Relaxed point defects in PCu3S4 (Pmn21)

Each is one defect in a periodic cell, named by the atoms that it adds and removes. Nearby atoms may have rearranged, and its site needn't be the most stable one. Unless it was free, the lattice is the bulk crystal's, which may come from another functional.

One S vacancy (Cu24P8S31, charge -2), loosely relaxed in r2SCAN:
63
Lattice="7.2195 6.2914 -6.0385 7.2195 -6.2914 -6.0385 -7.2195 6.2914 -6.0385" pbc="T T T"
S 7.348 5.204 -16.054
Cu 5.542 4.189 -15.089
Cu 9.151 4.196 -15.079
S 3.658 1.086 -13.092
S 10.803 1.102 -13.04
S 3.596 7.446 -13.009
S 7.211 0.828 -12.801
S 1.776 4.243 -12.796
S 5.54 4.183 -12.808
S 8.96 4.208 -12.8
S 1.722 10.516 -12.792
Cu 1.71 2.066 -12.746
P 7.245 5.155 -12.094
Cu 3.684 5.381 -12.066
Cu 5.378 2.038 -12.01
Cu 9.005 2.055 -12.029
Cu 1.746 8.333 -12.016
S 7.244 -1.046 -10.002
S 0.002 4.92 -10.02
S 7.241 5.061 -10.02
S 10.862 -0.899 -9.756
S -2.006 2.119 -9.762
S 5.279 2.096 -9.752
S 9.097 2.086 -9.75
S 3.681 5.512 -9.806
S -1.436 8.312 -9.755
S 1.787 8.323 -9.758
S 3.667 -0.836 -9.75
Cu 9.036 -2.105 -9.058
Cu 7.157 1.022 -9.07
P 10.77 1.07 -9.053
P 3.428 1.208 -9.107
P 3.643 7.507 -9.118
Cu 5.448 -2.035 -9.023
Cu 5.37 4.247 -9.003
Cu -1.92 4.307 -8.962
Cu 9.142 4.323 -9.011
Cu 0.153 6.94 -9.013
Cu -0.548 0.67 -8.934
Cu 1.83 4.806 -8.845
S 3.618 1.167 -6.963
S 5.551 -2.095 -6.766
S -0.007 0.8 -6.802
S 7.226 0.791 -6.796
S 7.119 -5.46 -6.734
S -1.689 4.206 -6.724
S 1.709 4.199 -6.737
S 5.533 4.19 -6.736
P 7.25 -1.128 -6.064
Cu 5.322 -4.214 -5.967
Cu 3.651 -0.896 -6.016
Cu -1.751 2.039 -5.97
Cu 1.762 2.026 -5.996
P 0.006 5.203 -6.016
P 7.233 5.181 -6.049
Cu 3.624 5.329 -5.996
Cu -3.575 5.386 -5.962
Cu 5.483 2.017 -5.949
S 3.641 -0.74 -3.774
S 1.472 2.081 -3.767
S -1.767 2.084 -3.71
P 3.691 1.35 -3.183
Cu -0.095 0.767 -2.947

One Cu vacancy (Cu23P8S32, charge -1), relaxed in r2SCAN:
63
Lattice="7.2195 6.2914 -6.0385 7.2195 -6.2914 -6.0385 -7.2195 6.2914 -6.0385" pbc="T T T"
S 7.223 5.26 -16.057
Cu 5.442 4.268 -15.06
Cu 9.008 4.271 -15.06
S 3.616 1.129 -13.032
S 10.827 1.13 -13.033
S 3.596 7.43 -13.033
S 7.221 0.818 -12.821
S 1.706 4.193 -12.788
S 5.523 4.205 -12.787
S 8.919 4.205 -12.787
S 1.708 10.501 -12.787
P 7.221 5.232 -12.09
Cu 3.614 5.351 -12.084
Cu 1.784 2.027 -12.013
Cu 5.452 2.046 -12.029
Cu 8.991 2.047 -12.03
Cu 1.773 8.341 -12.029
P 0.002 11.476 -12.045
S 7.222 -1.143 -10.009
S 0.002 5.151 -10.008
S 7.221 5.159 -10.003
S 3.616 -0.822 -9.788
S 10.83 -0.824 -9.788
S -1.939 2.072 -9.76
S 1.939 2.072 -9.76
S 5.358 2.073 -9.761
S 9.088 2.075 -9.763
S 3.605 5.463 -9.804
S -1.901 8.39 -9.767
S 1.901 8.392 -9.766
P 3.611 1.135 -9.09
P 10.831 1.131 -9.087
Cu 0 7.231 -9.06
P 3.608 7.397 -9.075
Cu 5.383 -2.049 -9.014
Cu 9.063 -2.048 -9.013
Cu 7.222 0.933 -9.045
Cu -1.833 4.226 -9.015
Cu 1.839 4.227 -9.015
Cu 5.386 4.245 -9.012
Cu 9.057 4.246 -9.011
S 3.629 1.136 -6.997
S 7.222 -5.465 -6.776
S 5.516 -2.099 -6.75
S 0.002 0.8 -6.839
S 7.221 0.817 -6.769
S -1.707 4.202 -6.752
S 1.709 4.202 -6.751
S 5.515 4.208 -6.749
P 0.001 5.175 -6.051
Cu 5.441 -4.263 -5.974
P 7.221 -1.119 -6.048
Cu 3.608 -0.941 -6.045
Cu -1.748 2.017 -6.023
Cu 1.755 2.017 -6.025
Cu 5.449 2.048 -5.991
Cu -3.609 5.351 -6.023
Cu 3.611 5.351 -6.024
S 3.62 -0.83 -3.764
S -1.905 2.079 -3.748
S 1.909 2.081 -3.749
Cu 0.002 0.939 -3.005
P 3.614 1.104 -3.035

One P vacancy (Cu24P7S32, charge -5), loosely relaxed in r2SCAN:
63
Lattice="7.2195 6.2914 -6.0385 7.2195 -6.2914 -6.0385 -7.2195 6.2914 -6.0385" pbc="T T T"
S 7.222 5.166 -16.076
Cu 5.393 4.213 -15.083
Cu 9.053 4.213 -15.083
P 3.645 7.397 -15.11
S 3.631 1.09 -13.048
S 10.816 1.089 -13.049
S 3.586 7.417 -13.04
S 7.223 0.858 -12.767
S 1.791 4.179 -12.817
S 5.488 4.242 -12.804
S 8.951 4.241 -12.803
S 1.73 10.548 -12.817
Cu 1.817 2.12 -12.058
Cu 5.418 2.08 -12.059
Cu 9.03 2.078 -12.057
P 7.22 5.16 -12.13
Cu 3.537 5.295 -12.116
Cu 1.682 8.383 -12.083
S 0.002 5.088 -10.044
S 7.222 5.156 -10.034
S 7.224 -1.09 -9.932
S 3.614 -0.831 -9.816
S 10.829 -0.832 -9.814
S -1.899 2.137 -9.764
S 1.903 2.138 -9.767
S 5.283 2.085 -9.801
S 9.158 2.087 -9.8
S 3.574 5.451 -9.821
S -1.907 8.346 -9.794
S 1.905 8.345 -9.793
Cu 0.002 0.972 -9.107
P 3.577 1.106 -9.071
P 3.605 7.371 -9.087
Cu 5.35 -2.106 -8.959
Cu 9.099 -2.109 -8.958
Cu 5.361 4.259 -9.045
Cu 9.083 4.259 -9.04
Cu 0.014 7.006 -8.991
Cu 7.219 1.061 -8.916
Cu -1.688 4.304 -8.912
Cu 1.691 4.305 -8.907
S 3.638 1.127 -7.002
S 5.431 -2.112 -6.778
S 0.001 0.816 -6.813
S 5.49 4.258 -6.783
S 7.222 -5.387 -6.739
S 7.221 0.876 -6.741
S -1.706 4.2 -6.681
S 1.71 4.199 -6.677
Cu 3.681 -0.997 -6.078
P 7.22 5.229 -6.103
Cu 5.409 -4.169 -6.015
Cu -1.787 2.001 -6.03
Cu 1.79 1.997 -6.031
Cu 5.542 2.093 -6.043
Cu 3.615 5.35 -6.027
Cu -3.614 5.35 -6.029
P 0.002 5.204 -5.945
S 3.649 -0.839 -3.782
S -1.9 2.049 -3.771
S 1.904 2.049 -3.774
Cu 0.003 0.945 -2.984
P 3.619 1.08 -3.048

One P vacancy (Cu24P7S32, charge -4, atomic moments summing to 0.8 μB), loosely relaxed in r2SCAN:
63
Lattice="7.2195 6.2914 -6.0385 7.2195 -6.2914 -6.0385 -7.2195 6.2914 -6.0385" pbc="T T T"
S 7.221 5.17 -16.073
Cu 5.395 4.211 -15.083
Cu 9.049 4.215 -15.082
P 3.639 7.402 -15.106
S 3.623 1.102 -13.045
S 10.818 1.102 -13.045
S 3.573 7.428 -13.032
S 7.222 0.849 -12.78
S 1.782 4.18 -12.815
S 5.495 4.236 -12.801
S 8.946 4.237 -12.801
S 1.72 10.538 -12.807
Cu 1.814 2.117 -12.06
Cu 5.424 2.069 -12.052
Cu 9.019 2.069 -12.051
P 7.22 5.175 -12.114
Cu 3.549 5.288 -12.119
Cu 1.652 8.356 -12.085
S 0.005 5.071 -10.084
S 7.221 -1.081 -9.952
S 7.222 5.159 -10.023
S 3.613 -0.829 -9.808
S 10.831 -0.83 -9.807
S -1.904 2.135 -9.762
S 1.906 2.134 -9.761
S 5.288 2.088 -9.795
S 9.154 2.089 -9.794
S 3.571 5.456 -9.813
S -1.89 8.339 -9.79
S 1.902 8.347 -9.795
Cu 0 0.974 -9.105
P 3.584 1.11 -9.068
P 3.603 7.381 -9.091
Cu 5.376 -2.068 -8.957
Cu 9.07 -2.069 -8.958
Cu 5.358 4.261 -9.038
Cu 9.086 4.261 -9.033
Cu 0.028 6.973 -9.004
Cu 7.22 1.062 -8.937
Cu -1.678 4.31 -8.923
Cu 1.683 4.309 -8.917
S 3.649 1.136 -6.994
S 5.44 -2.112 -6.776
S 0.001 0.822 -6.811
S 7.217 0.825 -6.765
S 5.501 4.251 -6.773
S 7.221 -5.403 -6.744
S -1.71 4.197 -6.686
S 1.711 4.197 -6.681
Cu 3.672 -1.004 -6.081
P 7.221 5.222 -6.093
Cu 5.409 -4.176 -6.022
Cu -1.794 1.999 -6.022
Cu 1.796 1.996 -6.022
Cu 5.565 2.071 -6.045
P 0.001 5.196 -5.969
Cu -3.614 5.355 -6.029
Cu 3.615 5.355 -6.029
S 3.651 -0.835 -3.775
S -1.903 2.066 -3.761
S 1.906 2.066 -3.761
P 3.624 1.091 -3.053
Cu 0.001 0.951 -2.991

One interstitial S atom (Cu24P8S33, charge -2), loosely relaxed in r2SCAN:
65
Lattice="7.2195 6.2914 -6.0385 7.2195 -6.2914 -6.0385 -7.2195 6.2914 -6.0385" pbc="T T T"
S 7.212 5.113 -16.082
Cu 5.357 4.23 -15.181
Cu 9.061 4.277 -15.041
S 5.795 4.267 -12.98
S 3.611 7.386 -12.999
S 10.834 1.24 -12.925
S 1.459 4.266 -12.931
S 7.161 0.867 -12.798
S 9.05 4.237 -12.784
S 1.697 10.498 -12.806
P 7.326 5.233 -12.163
Cu 3.613 5.366 -12.135
Cu 8.94 2.069 -12.017
Cu 1.825 8.373 -11.977
Cu 1.789 2.116 -11.906
Cu 5.474 2.079 -11.91
S 3.662 3.325 -11.284
S 7.2 5.157 -10.053
S 7.222 -1.193 -10.035
S 0.012 5.156 -10.04
S 3.602 -0.864 -9.804
S 10.819 -0.822 -9.832
S -1.89 2.063 -9.754
S 9.11 2.065 -9.751
S 3.602 5.573 -9.786
S -1.914 8.342 -9.798
S 1.888 8.424 -9.714
S 5.469 1.841 -9.478
S 1.758 1.871 -9.506
Cu 5.347 4.129 -9.188
Cu 9.071 -2.07 -9.103
P 10.83 1.105 -9.062
Cu 1.862 4.146 -9.142
Cu 5.365 -2.027 -9.011
P 3.617 1.047 -8.969
Cu -1.781 4.235 -9.023
Cu 8.988 4.241 -9.025
Cu -0.016 7.222 -9.049
P 3.6 7.463 -8.98
Cu -0.158 0.806 -8.939
Cu 7.4 0.784 -8.932
S -3.606 7.326 -7.12
S 3.607 1.134 -6.891
S 7.299 -5.411 -6.756
S 5.398 -2.05 -6.752
S -1.7 4.207 -6.766
S 1.723 4.272 -6.817
S 5.5 4.276 -6.839
S 0.01 0.918 -6.692
S 7.211 0.91 -6.687
P 7.115 -1.062 -6.107
P 0.009 5.203 -6.069
P 7.212 5.212 -6.079
Cu 3.617 5.404 -6.073
Cu 5.511 -4.217 -5.984
Cu 3.612 -0.926 -6.012
Cu 1.8 2.142 -5.997
Cu 5.42 2.151 -6.003
Cu -3.613 5.339 -6.049
Cu -1.825 2.082 -5.935
S 3.605 -0.939 -3.798
S 1.912 2.052 -3.758
S -1.898 2.116 -3.672
P 3.608 0.995 -3.075
Cu 0.018 0.924 -3.009

One interstitial S atom (Cu24P8S33, charge -1, atomic moments summing to 0.8 μB), relaxed in r2SCAN:
65
Lattice="7.2195 6.2914 -6.0385 7.2195 -6.2914 -6.0385 -7.2195 6.2914 -6.0385" pbc="T T T"
S 7.216 5.115 -16.08
Cu 5.376 4.207 -15.141
Cu 9.072 4.287 -15.054
S 3.612 7.381 -12.999
S 10.835 1.212 -12.929
S 1.464 4.242 -12.914
S 5.773 4.247 -12.932
S 7.172 0.866 -12.801
S 9.045 4.235 -12.794
S 1.701 10.498 -12.805
P 7.337 5.219 -12.13
Cu 3.588 5.373 -12.089
Cu 8.953 2.065 -12.021
Cu 1.827 8.373 -11.98
Cu 1.77 2.12 -11.885
Cu 5.486 2.121 -11.882
S 3.636 3.291 -11.277
S 7.219 -1.187 -10.034
S -0.004 5.16 -10.028
S 7.22 5.161 -10.035
S 3.607 -0.833 -9.827
S 10.826 -0.843 -9.804
S -1.902 2.064 -9.757
S 9.121 2.062 -9.756
S -1.912 8.335 -9.818
S 3.596 5.583 -9.745
S 1.893 8.424 -9.716
S 1.732 1.912 -9.537
S 5.497 1.9 -9.525
Cu 5.361 4.169 -9.152
Cu 9.06 -2.09 -9.089
P 10.831 1.091 -9.059
Cu 1.837 4.173 -9.107
Cu -0.014 7.231 -9.05
Cu 5.358 -2.015 -9.018
Cu -0.165 0.811 -8.954
P 3.614 1.08 -9.019
Cu -1.801 4.231 -9.02
Cu 9.013 4.232 -9.022
P 3.604 7.48 -8.973
Cu 7.397 0.798 -8.949
S -3.602 7.345 -7.128
S 3.614 1.141 -6.944
S 7.28 -5.421 -6.764
S 5.407 -2.055 -6.759
S -1.698 4.207 -6.765
S 1.717 4.265 -6.795
S 5.511 4.266 -6.813
S -0.01 0.886 -6.71
S 7.234 0.882 -6.706
P 7.111 -1.074 -6.082
P 0.004 5.2 -6.063
P 7.219 5.204 -6.071
Cu -3.61 5.345 -6.069
Cu 5.499 -4.221 -5.983
Cu 3.616 -0.919 -6.041
Cu 1.789 2.109 -6.03
Cu 5.437 2.116 -6.03
Cu 3.619 5.382 -6.042
Cu -1.825 2.081 -5.939
S 3.607 -0.927 -3.818
S 1.915 2.041 -3.78
S -1.9 2.122 -3.677
P 3.611 1.003 -3.103
Cu 0.017 0.937 -3.013

One interstitial Cu atom (Cu25P8S32, charge +1), loosely relaxed in r2SCAN:
65
Lattice="7.2195 6.2914 -6.0385 7.2195 -6.2914 -6.0385 -7.2195 6.2914 -6.0385" pbc="T T T"
S 7.212 5.154 -16.058
Cu 5.373 4.246 -15.071
Cu 9.03 4.247 -15.047
S 3.616 1.11 -13.049
S 10.83 1.15 -13.02
S 3.611 7.466 -13.047
S 7.247 0.83 -12.827
S 1.704 4.213 -12.812
S 5.516 4.214 -12.812
S 8.925 4.213 -12.79
S 1.702 10.505 -12.79
Cu 1.767 2.011 -12.067
Cu 5.468 2.014 -12.067
P 7.23 5.195 -12.084
Cu 3.609 5.407 -12.124
Cu 9.002 2.059 -12.028
Cu 1.777 8.346 -12.03
Cu 3.62 3.276 -10.879
S 7.232 -1.135 -10.018
S 0.009 5.156 -10.013
S 7.214 5.154 -10.011
S 3.614 -0.878 -9.791
S 10.831 -0.812 -9.809
S 1.898 2.037 -9.752
S -1.897 2.102 -9.773
S 9.121 2.101 -9.775
S 3.611 5.51 -9.806
S -1.9 8.373 -9.774
S 1.898 8.391 -9.774
S 5.327 2.034 -9.749
P 10.831 1.124 -9.091
Cu 0.002 7.23 -9.061
P 3.612 7.461 -9.05
Cu 5.419 -2.046 -9.009
Cu 9.071 -2.045 -9.032
Cu -0.083 0.897 -9.032
Cu 7.309 0.898 -9.029
P 3.612 1.016 -9.017
Cu 1.863 4.246 -9.033
Cu 5.358 4.247 -9.032
Cu -1.822 4.26 -9.007
Cu 9.047 4.258 -9.005
S 3.611 1.111 -6.96
S 7.198 -5.46 -6.787
S 5.513 -2.08 -6.752
S -0.007 0.837 -6.774
S 7.228 0.837 -6.772
S -1.7 4.212 -6.751
S 1.714 4.203 -6.759
S 5.506 4.203 -6.758
P 0.009 5.186 -6.058
P 7.212 5.186 -6.06
Cu 5.441 -4.235 -5.989
P 7.211 -1.098 -6.048
Cu 3.608 -0.952 -6.01
Cu 1.768 2.046 -5.993
Cu 5.454 2.046 -5.992
Cu -1.774 2.053 -5.991
Cu -3.609 5.344 -6.03
Cu 3.609 5.355 -6.048
S 3.611 -0.841 -3.751
S -1.894 2.098 -3.734
S 1.901 2.081 -3.735
P 3.611 1.098 -3.056
Cu -0.001 0.937 -3.02

One interstitial P atom (Cu24P9S32, charge +3), relaxed in r2SCAN:
65
Lattice="7.2195 6.2914 -6.0385 7.2195 -6.2914 -6.0385 -7.2195 6.2914 -6.0385" pbc="T T T"
S 7.218 5.158 -16.071
Cu 5.366 4.244 -15.139
Cu 9.009 4.255 -15.026
S 10.833 1.199 -12.97
S 3.611 7.449 -13.015
S 1.631 4.216 -12.891
S 5.59 4.214 -12.893
S 7.202 0.867 -12.814
S 8.94 4.213 -12.773
S 1.7 10.508 -12.802
Cu 3.613 5.343 -12.193
P 7.275 5.217 -12.06
Cu 1.851 2.036 -12.005
Cu 5.384 2.034 -12.005
Cu 8.976 2.049 -12.008
Cu 1.793 8.377 -11.994
P 3.622 3.344 -11.085
S 7.223 -1.137 -10.032
S 0.055 5.141 -9.998
S 7.167 5.14 -9.998
S 3.611 -0.921 -9.775
S 10.831 -0.803 -9.824
S -1.902 2.108 -9.752
S 9.126 2.107 -9.751
S 3.609 5.606 -9.795
S -1.896 8.367 -9.794
S 1.833 1.928 -9.69
S 5.394 1.922 -9.685
S 1.884 8.412 -9.74
Cu 9.078 -2.047 -9.099
P 10.833 1.126 -9.073
Cu 1.991 4.143 -9.11
Cu 5.227 4.142 -9.113
Cu 5.431 -2.041 -8.99
Cu 7.38 0.844 -8.967
Cu -0.146 0.854 -8.974
P 3.612 0.943 -8.982
Cu -1.803 4.283 -9.021
Cu 9.022 4.281 -9.018
Cu -0.02 7.223 -9.049
P 3.611 7.556 -8.986
S -3.605 7.311 -7.045
S 3.612 1.114 -6.943
S 7.246 -5.422 -6.775
S -1.699 4.217 -6.766
S 1.715 4.247 -6.795
S 5.507 4.248 -6.796
S 5.499 -2.078 -6.736
S -0.012 0.862 -6.73
S 7.232 0.862 -6.726
P -0.009 5.2 -6.07
P 7.231 5.202 -6.071
Cu 3.61 5.376 -6.068
Cu 5.473 -4.243 -5.971
P 7.166 -1.076 -6.021
Cu 3.609 -0.962 -6.012
Cu -1.791 2.086 -5.958
Cu 1.782 2.099 -6.023
Cu 5.437 2.101 -6.022
Cu -3.61 5.287 -6.014
S 3.609 -0.852 -3.758
S 1.897 2.075 -3.757
S -1.881 2.117 -3.703
P 3.61 1.09 -3.105
Cu 0.023 0.93 -3.011

One interstitial P atom (Cu24P9S32, charge +1), loosely relaxed in r2SCAN:
65
Lattice="7.2195 6.2914 -6.0385 7.2195 -6.2914 -6.0385 -7.2195 6.2914 -6.0385" pbc="T T T"
S 7.283 5.077 -16.06
Cu 9.144 4.299 -15.001
Cu 5.378 4.355 -15.018
Cu 6.519 6.816 -14.924
S 3.593 1.127 -13.058
S 10.823 1.163 -13.034
S 3.571 7.426 -13.027
S 7.202 0.846 -12.82
S 5.492 4.17 -12.756
S 8.928 4.192 -12.754
S 1.699 4.267 -12.828
S 1.725 10.5 -12.779
Cu 1.696 2.086 -12.264
Cu 3.603 5.356 -12.071
Cu 5.422 2.015 -12.027
Cu 8.975 2.035 -12.038
P 7.205 5.103 -12.01
Cu 1.767 8.342 -12.02
S 7.221 -1.158 -10.033
S 2.073 2.209 -10.044
S -0.011 5.412 -10.049
S 7.228 5.123 -9.949
S 3.67 -0.831 -9.805
S 10.778 -0.839 -9.79
S -2.087 2.078 -9.824
S 5.446 2.074 -9.763
S 8.994 2.089 -9.773
S 3.639 5.482 -9.803
S 1.938 8.434 -9.767
S -1.934 8.453 -9.761
Cu 7.23 0.883 -9.055
P 10.643 1.093 -9.062
P 0.374 2.566 -9.059
P 3.619 7.425 -9.066
Cu 5.414 -2.078 -9.006
Cu 9.027 -2.098 -9.048
P 3.798 1.078 -9.026
Cu 5.384 4.23 -8.995
Cu -1.723 4.256 -9.041
Cu 9.081 4.252 -8.996
Cu 1.816 4.401 -9.04
Cu -0.013 7.425 -9.035
S 3.638 1.116 -6.972
S 7.173 -5.474 -6.802
S 7.2 0.882 -6.807
S -1.693 4.207 -6.768
S 5.518 -2.069 -6.744
S -0.017 0.733 -6.734
S 5.512 4.213 -6.745
S 1.781 4.288 -6.736
P 7.212 -1.039 -6.088
Cu 1.765 2.074 -6.108
P 0.014 5.202 -6.067
P 7.23 5.178 -6.072
Cu 5.449 -4.232 -6.013
Cu 3.613 -0.947 -6.011
Cu -1.765 2.039 -6.025
Cu 5.431 2.073 -5.97
Cu -3.584 5.363 -6.034
Cu 3.667 5.407 -6.003
S 1.897 2.049 -3.794
S -1.893 2.074 -3.753
S 3.647 -0.845 -3.748
P 3.609 1.105 -3.054
Cu -0.003 0.945 -3.043

One interstitial P atom (Cu24P9S32, charge +2, atomic moments summing to 0.7 μB), loosely relaxed in r2SCAN:
65
Lattice="7.2195 6.2914 -6.0385 7.2195 -6.2914 -6.0385 -7.2195 6.2914 -6.0385" pbc="T T T"
S 7.279 5.129 -16.058
Cu 5.404 4.326 -15.03
Cu 9.104 4.263 -15.028
S 3.553 1.128 -13.076
S 10.814 1.179 -13.038
S 3.56 7.433 -13.036
S 7.186 0.864 -12.838
S 5.463 4.146 -12.766
S 8.915 4.191 -12.772
S 1.692 4.254 -12.834
S 1.721 10.5 -12.778
Cu 1.687 2.092 -12.174
Cu 5.382 1.997 -12.056
Cu 3.583 5.364 -12.082
Cu 8.962 2.038 -12.046
P 7.18 5.033 -12.005
Cu 1.75 8.338 -12.029
S -0.033 5.296 -10.065
S 7.219 -1.134 -10.034
S 2.187 2.222 -9.969
S 7.221 5.115 -9.951
S 3.65 -0.854 -9.822
S 10.801 -0.827 -9.771
S -2.087 2.104 -9.827
S 5.44 2.07 -9.787
S 9.035 2.105 -9.786
S 3.646 5.494 -9.813
S -1.929 8.43 -9.77
S 1.913 8.404 -9.778
Cu 9.03 -2.094 -9.064
Cu 7.259 0.911 -9.057
P 10.69 1.118 -9.072
Cu -0.02 7.333 -9.069
P 3.607 7.433 -9.069
Cu 5.412 -2.069 -9.014
P 3.845 1.025 -9.044
Cu -1.771 4.24 -9.043
Cu 5.385 4.23 -8.994
Cu 9.079 4.256 -8.995
Cu 1.828 4.44 -9.009
Cu -0.658 0.606 -8.88
P 0.709 2.465 -8.587
S 3.64 1.106 -7.008
S 7.183 -5.461 -6.809
S 5.501 -2.074 -6.758
S 7.194 0.869 -6.809
S -1.68 4.21 -6.781
S -0.127 0.68 -6.666
S 5.519 4.219 -6.743
S 1.818 4.382 -6.707
Cu 1.668 2.101 -6.34
P 7.2 -1.058 -6.102
P -0.012 5.246 -6.058
P 7.236 5.189 -6.075
Cu -3.59 5.364 -6.055
Cu 5.445 -4.241 -6.019
Cu 3.601 -0.948 -6.016
Cu -1.831 2.077 -6.005
Cu 5.432 2.068 -5.979
Cu 3.737 5.457 -5.974
S 1.883 2.068 -3.86
S 3.622 -0.825 -3.761
S -1.908 2.087 -3.746
Cu 0.004 0.957 -3.062
P 3.584 1.12 -3.081

S in place of one Cu atom (Cu23P8S33, charge +1), loosely relaxed in r2SCAN:
64
Lattice="7.2195 6.2914 -6.0385 7.2195 -6.2914 -6.0385 -7.2195 6.2914 -6.0385" pbc="T T T"
S 7.226 5.146 -16.149
Cu 5.441 4.238 -15.084
Cu 9.01 4.219 -15.091
S 3.613 7.405 -13.076
S 3.634 1.133 -13.039
S 10.805 1.129 -13.044
S 7.217 0.835 -12.864
S 1.704 4.181 -12.797
S 5.506 4.22 -12.814
S 8.935 4.216 -12.818
S 1.729 10.455 -12.829
Cu 1.767 1.967 -12.065
Cu 5.474 2.038 -12.055
Cu 8.965 2.036 -12.061
Cu 3.589 5.354 -12.093
Cu 1.792 8.296 -12.062
P 7.222 5.056 -12.017
S 7.219 -1.194 -10.044
S -0.002 5.125 -10.022
S 7.221 5.13 -9.968
S -2.109 2.181 -9.884
S 2.091 2.172 -9.875
S 3.599 -0.836 -9.809
S 10.841 -0.836 -9.809
S 5.398 2.062 -9.792
S 9.026 2.057 -9.795
S 3.639 5.468 -9.827
S -1.899 8.375 -9.793
S 1.896 8.361 -9.799
Cu 7.208 0.854 -9.056
P 3.67 1.109 -9.122
P 10.759 1.111 -9.127
Cu -1.877 4.27 -9.053
Cu 1.873 4.266 -9.057
Cu -0.005 7.211 -9.099
P 3.595 7.392 -9.083
Cu 5.369 -2.033 -9.017
Cu 9.071 -2.024 -9.007
Cu 5.388 4.215 -9.031
Cu 9.054 4.211 -9.034
S -0.023 1.268 -8.262
S 3.604 1.112 -7.032
S 5.515 -2.107 -6.767
S 7.216 0.8 -6.78
S 5.489 4.166 -6.788
S -1.728 4.256 -6.796
S 1.722 4.259 -6.799
S 0.018 0.946 -6.348
P 7.22 -1.132 -6.061
Cu 3.632 -0.942 -6.055
P 7.22 5.097 -6.084
P -0.003 5.198 -6.077
Cu 5.446 -4.313 -6.034
Cu 5.424 2.007 -6.017
Cu -1.91 2.165 -5.969
Cu -3.641 5.358 -6.038
Cu 3.634 5.357 -6.037
Cu 1.944 2.19 -5.943
S 3.579 -0.817 -3.786
S -1.912 2.09 -3.714
S 1.909 2.097 -3.699
Cu -0.006 0.942 -3.012
P 3.625 1.106 -3.04
S -0.005 0.789 -0.762

S in place of one P atom (Cu24P7S33, charge +1), relaxed in r2SCAN:
64
Lattice="7.2195 6.2914 -6.0385 7.2195 -6.2914 -6.0385 -7.2195 6.2914 -6.0385" pbc="T T T"
S 7.221 5.153 -16.049
Cu 5.39 4.245 -15.053
Cu 9.055 4.245 -15.054
S 3.619 1.126 -13.031
S 10.822 1.124 -13.033
S 3.614 7.429 -13.031
S 7.223 0.835 -12.791
S 1.781 4.178 -12.836
S 5.515 4.206 -12.793
S 8.925 4.209 -12.794
S 1.708 10.497 -12.797
Cu 1.798 2.083 -12.063
S -0.001 5.225 -12.057
P 7.22 5.189 -12.085
Cu 3.592 5.33 -12.101
Cu 5.446 2.048 -12.027
Cu 9 2.052 -12.028
Cu 1.757 8.34 -12.043
S 7.222 -1.139 -10.012
S 7.221 5.155 -10.007
S 0.008 5.19 -9.899
S 3.61 -0.831 -9.801
S 10.834 -0.831 -9.8
S -1.904 2.079 -9.777
S 1.906 2.075 -9.777
S 5.322 2.086 -9.766
S 9.122 2.085 -9.767
S 3.602 5.46 -9.811
S -1.903 8.379 -9.77
S 1.904 8.379 -9.771
Cu 0 0.931 -9.059
P 3.614 1.102 -9.072
P 10.831 1.102 -9.071
P 3.608 7.391 -9.076
Cu 5.39 -2.059 -9.016
Cu 9.055 -2.055 -9.01
Cu 7.221 0.94 -9.047
Cu -1.795 4.239 -9.007
Cu 1.808 4.233 -9.004
Cu 5.378 4.253 -9.021
Cu 9.065 4.252 -9.021
Cu -0.001 7.237 -9.013
S 3.608 1.139 -6.995
S 7.222 -5.459 -6.77
S 5.435 -2.115 -6.804
S 0.001 0.828 -6.784
S 7.222 0.877 -6.8
S 5.514 4.203 -6.758
S -1.712 4.202 -6.748
S 1.715 4.202 -6.746
Cu 3.628 -0.959 -6.06
P 0.001 5.179 -6.058
Cu 5.423 -4.208 -6.024
Cu -1.769 2.045 -5.994
Cu 1.771 2.044 -5.994
Cu 5.468 2.045 -6.003
P 7.22 5.189 -6.047
Cu -3.618 5.351 -6.034
Cu 3.618 5.351 -6.033
S 3.622 -0.832 -3.77
S -1.9 2.073 -3.735
S 1.903 2.076 -3.735
Cu 0.003 0.937 -3.013
P 3.614 1.099 -3.036

Cu in place of one S atom (Cu25P8S31, charge +1), relaxed in r2SCAN:
64
Lattice="7.2195 6.2914 -6.0385 7.2195 -6.2914 -6.0385 -7.2195 6.2914 -6.0385" pbc="T T T"
S 7.219 5.126 -16.048
Cu 5.391 4.223 -15.037
Cu 9.046 4.222 -15.034
S 3.597 1.138 -13.01
S 10.84 1.139 -13.011
S 3.654 7.345 -13.004
S 7.213 0.867 -12.795
S 1.706 4.198 -12.787
S 5.542 4.203 -12.795
S 8.898 4.196 -12.792
S 1.715 10.448 -12.778
Cu 3.642 5.273 -12.063
P 7.222 5.284 -12.126
Cu 1.734 2.038 -12.011
Cu 5.424 2.064 -12.023
Cu 9.005 2.055 -12.024
Cu 1.819 8.272 -12.022
S 7.221 -1.138 -10.003
S 7.222 5.119 -10.034
S 0 5.171 -10.019
S 3.593 -0.85 -9.808
S 10.845 -0.847 -9.809
S 5.301 2.068 -9.76
S 9.134 2.064 -9.76
S 3.64 5.447 -9.789
S -1.914 8.355 -9.758
S 1.913 8.356 -9.762
S -1.924 2.114 -9.745
S 1.921 2.113 -9.744
Cu -0.002 1.035 -9.449
P 3.616 1.069 -9.067
P 10.822 1.071 -9.066
Cu -1.839 4.288 -9.055
Cu 1.842 4.287 -9.057
P -3.609 7.372 -9.052
P 3.609 7.372 -9.054
Cu 5.38 -2.044 -9.008
Cu 9.063 -2.043 -9.006
Cu 7.215 0.931 -9.045
Cu 5.411 4.22 -9
Cu 9.032 4.216 -8.998
Cu 0 7.234 -9.037
S 3.57 1.047 -6.967
Cu 0.024 1.072 -6.851
S 7.219 -5.5 -6.791
S 7.217 0.828 -6.777
S -1.684 4.24 -6.805
S 1.684 4.251 -6.807
S 5.517 -2.095 -6.75
S 5.504 4.159 -6.742
P 7.221 -1.107 -6.054
P 7.22 5.14 -6.06
Cu -3.607 5.345 -6.061
Cu 3.609 5.346 -6.06
Cu 5.483 -4.253 -5.973
Cu 3.582 -1.026 -6.024
Cu 5.398 1.985 -5.978
P -0.002 5.228 -6.032
Cu -2.029 2.262 -5.91
Cu 2.064 2.284 -5.91
S 3.581 -0.844 -3.75
S -1.887 2.071 -3.704
S 1.89 2.072 -3.708
Cu 0.001 0.876 -3.046
